Relaxed point defects in Al4SiO8 (C2/m)

Each is one defect in a periodic cell, named by the atoms that it adds and removes. Nearby atoms may have rearranged, and its site needn't be the most stable one. Unless it was free, the lattice is the bulk crystal's, which may come from another functional.

One O vacancy (Al32O63Si8), relaxed in r2SCAN:
103
Lattice="5.2618 -5.7075 -7.3456 -10.5237 0 14.6913 -6.5176 5.7075 -7.3571" pbc="T T T"
Al -0.076 -1.418 -12.073
Al -1.773 0 -10.014
O -3.611 0 -9.579
Al 1.309 -2.853 -9.415
Al -4.588 1.424 -9.416
O -1.363 -1.422 -8.913
O 0.43 -2.86 -7.891
O -5.464 1.423 -7.891
O -5.467 4.278 -7.893
Si -0.626 -1.409 -7.351
O -1.679 0 -6.813
O 0.139 -1.42 -5.802
O -5.781 0 -5.795
O -5.776 2.854 -5.802
Al 3.328 -4.282 -5.285
Al -2.565 0 -5.289
O 2.355 -2.854 -5.122
O -3.538 -1.429 -5.122
O -3.538 1.429 -5.122
Al 0.523 -2.843 -4.696
Al -5.371 -1.429 -4.706
Al -5.371 1.429 -4.706
O -1.356 -2.846 -3.969
O -1.354 0 -3.965
O -7.245 1.43 -3.957
O -7.246 4.28 -3.97
O 0.728 -4.276 -3.392
O 0.725 -1.425 -3.386
O -5.178 0 -3.373
O -5.161 2.853 -3.394
Al -7.046 2.862 -2.654
Al -1.156 -1.427 -2.648
Al -7.049 0 -2.643
O -2.991 -1.418 -2.212
O -8.88 0 -2.227
O -2.991 1.418 -2.212
O -8.876 2.856 -2.23
Al -3.953 -2.854 -2.069
Al -9.85 1.429 -2.068
Al -9.849 4.283 -2.07
Al -3.977 0 -2.04
O -0.749 -2.859 -1.563
O -0.748 0 -1.558
O -6.674 -1.422 -1.526
O -6.674 1.422 -1.526
O -4.832 -2.847 -0.545
O -4.893 0 -0.515
O -10.728 1.429 -0.547
O -10.726 4.285 -0.546
Si -0.007 -2.855 -0.003
Si -5.891 -1.474 0.005
Si -0.009 0 -0.003
Si -5.891 1.474 0.005
O -1.062 -4.282 0.535
O -1.067 -1.43 0.53
O -6.941 2.909 0.532
O -11.048 0 1.537
O -11.037 2.853 1.543
O -5.15 -1.43 1.55
O -5.15 1.43 1.55
Al -7.706 0 1.823
Al -1.931 -4.279 2.064
Al -1.933 -1.425 2.06
Al -7.83 2.842 2.05
O -2.907 -2.853 2.224
O -8.774 -1.394 2.169
O -2.914 0 2.216
O -8.774 1.394 2.169
Al -4.739 -2.864 2.649
Al -10.6 1.418 2.618
Al -4.749 0 2.652
O -6.605 0 3.341
O -6.618 -2.862 3.377
O -12.508 1.428 3.375
O -12.507 4.278 3.389
O -10.425 0 3.937
O -4.536 -4.282 3.959
O -4.534 -1.431 3.954
O -10.423 2.855 3.952
Al -6.418 -1.42 4.674
Al -6.418 1.42 4.674
Al -12.308 2.846 4.692
O -8.245 -1.429 5.108
O -8.245 1.429 5.108
O -14.138 2.851 5.116
Al -9.215 0 5.255
Al -15.112 4.278 5.278
O -6.011 -2.849 5.783
O -6.011 0 5.778
O -11.887 1.422 5.778
O -10.087 0 6.792
Si -5.269 -2.852 7.342
Si -5.267 0 7.341
Si -11.15 1.409 7.341
O -6.329 -4.278 7.875
O -6.324 -1.426 7.88
O -12.203 2.799 7.878
O -10.384 1.42 8.89
Al -7.192 -1.429 9.409
Al -13.092 2.865 9.396
O -8.159 0 9.581
Al -9.994 0 9.99
Al -11.679 1.427 12.043
